Relaxed surfaces of ZnC2N2S2 (C2/m)

Miller indices refer to the conventional cell with roughly a = 10.5 Å, b = 3.9 Å, c = 6.3 Å, beta = 104.5°. A slab's termination, or an adsorbate's site, needn't be the most stable one. Unless it was free, the lattice is the bulk crystal's, which may come from another functional.

A (001) slab (6 C, 6 N, 6 S and 3 Zn atoms), relaxed in r2SCAN with the first 7 atoms held:
21
Lattice="3.8759 0 0 -1.9379 5.2325 0 0 0 29.5292" pbc="T T F"
S 0 3.051 13.094
C 0 1.469 13.491
N 0 0.339 13.781
Zn 1.938 3.89 14.765
N 1.938 2.209 15.748
C 1.938 1.078 16.038
S 0 4.729 16.435
S 0.001 4.385 6.98
C 0.001 2.803 7.375
N 0 1.671 7.66
Zn 1.938 5.221 8.646
N 1.939 3.54 9.631
C 1.938 2.409 9.921
S 1.937 0.828 10.316
S 0.001 1.72 19.213
C 0 0.138 19.609
N 1.937 4.24 19.898
Zn 1.938 2.559 20.883
N 1.938 0.877 21.869
C -0.001 4.977 22.154
S -0.001 3.396 22.549

A (112) slab (10 C, 10 N, 10 S and 5 Zn atoms), relaxed in r2SCAN with the first 7 atoms held:
35
Lattice="5.5799 0 0 1.4335 9.8663 0 0 0 23.7812" pbc="T T F"
S 4.207 4.783 11.528
C 2.724 5.46 11.498
N 1.664 5.948 11.482
Zn 5.667 7.017 11.891
N 4.09 8.085 12.299
C 3.03 8.573 12.283
S 1.547 9.25 12.253
S 4.998 0.109 6.455
C 3.675 1.05 6.631
N 2.726 1.725 6.74
N 5.596 3.759 7.333
S 3.125 5.072 7.346
C 4.561 4.3 7.354
Zn 1.802 3.143 7.697
Zn 6.666 9.477 8.78
N 2.88 8.783 8.98
C 3.909 8.243 9.058
S 5.358 7.484 9.164
N 4.21 1 9.646
C 3.207 1.587 9.775
S 1.799 2.394 9.947
S 2.522 1.773 13.834
C 1.114 2.58 14.006
N 5.691 3.167 14.135
S 5.976 6.549 14.618
C 1.845 5.791 14.723
N 2.874 5.25 14.801
Zn 4.668 4.556 15.001
Zn 2.519 1.024 16.084
N 4.305 0.408 16.448
S 2.63 8.962 16.436
C 6.773 9.733 16.428
N 1.595 2.442 17.041
C 0.646 3.117 17.151
S 4.903 4.058 17.326

A (11-2) slab (10 C, 10 N, 10 S and 5 Zn atoms), relaxed in r2SCAN with the first 17 atoms held:
35
Lattice="5.5799 0 0 1.6288 9.1535 0 0 0 28.1918" pbc="T T F"
S 1.428 5.419 11.495
Zn 1.541 8.104 11.664
S 5.606 1.635 11.834
C 1.51 1.778 12.496
N 3.118 7.88 12.786
N 2.57 1.875 12.974
C 4.178 7.977 13.264
S 5.661 8.12 13.926
Zn 4.146 1.652 14.096
S 4.26 4.336 14.265
C 5.743 4.479 14.928
N 5.723 1.428 15.217
N 1.223 4.577 15.406
C 1.203 1.525 15.696
S 2.687 1.668 16.358
Zn 2.8 4.353 16.528
S 2.914 7.038 16.697
S 4.874 5.785 6.71
C 6.308 5.572 7.45
N 1.768 5.406 7.958
Zn 3.495 5.854 8.666
S 3.104 8.205 9.264
C 4.576 8.32 9.965
N 4.615 5.203 10.067
N 5.628 8.386 10.462
C 5.62 5.298 10.67
C 4.302 7.159 17.522
N 4.294 4.07 17.73
N 5.307 7.254 18.124
C 5.346 4.137 18.227
S 1.238 4.252 18.927
Zn 6.427 6.603 19.526
N 2.574 7.051 20.234
C 3.614 6.884 20.742
S 5.048 6.672 21.482

A (101) slab (10 C, 10 N, 10 S and 5 Zn atoms), relaxed in r2SCAN with the first 9 atoms held:
35
Lattice="3.8759 0 0 0 13.3012 0 0 0 24.657" pbc="T T F"
S 1.938 0.024 10.459
S 0 8.632 11.788
N 0 1.945 12.23
C 0 10.219 12.165
Zn 0 0 12.329
N 0 11.356 12.427
C 0 3.082 12.492
S 0 4.669 12.869
S 1.938 13.277 14.198
S 0 12.897 6.995
C 0 1.171 7.112
N 0 2.363 7.156
N 0 5.842 7.506
C 0 6.99 7.732
Zn 0 3.989 7.982
S 0 8.591 8.036
S 1.938 3.952 9.576
N 1.938 10.611 9.791
C 1.938 5.566 9.889
Zn 1.938 8.679 9.883
N 1.938 6.714 10.076
C 1.938 11.749 10.053
C 1.938 1.552 14.604
N 1.938 6.587 14.581
Zn 1.938 4.622 14.774
C 1.938 7.735 14.768
N 1.938 2.69 14.866
S 1.938 9.349 15.081
S 0 4.71 16.621
Zn 0 9.312 16.675
C 0 6.312 16.925
N 0 7.459 17.151
N 0 10.938 17.501
C 0 12.13 17.545
S 0 0.404 17.662
